Relaxed crystal structures

Ge2TeS (P21/m), relaxed in HSE06:
{"group": "P2_1/m", "cell": {"a": 5.981, "b": 4.017, "c": 8.335, "beta": 98.63}, "sites": [["Ge", "2e", 0.2256, 0.25, 0.456], ["Ge", "2e", 0.2181, 0.25, 0.9121], ["Te", "2e", 0.7227, 0.25, 0.8527], ["S", "2e", 0.8317, 0.25, 0.3637]]}

InGeTe (R-3m), relaxed in HSE06:
{"group": "R-3m", "cell": {"a": 4.209, "c": 38.714}, "sites": [["In", "6c", 0, 0, 0.2447], ["Ge", "6c", 0, 0, 0.1767], ["Te", "6c", 0, 0, 0.3852]]}
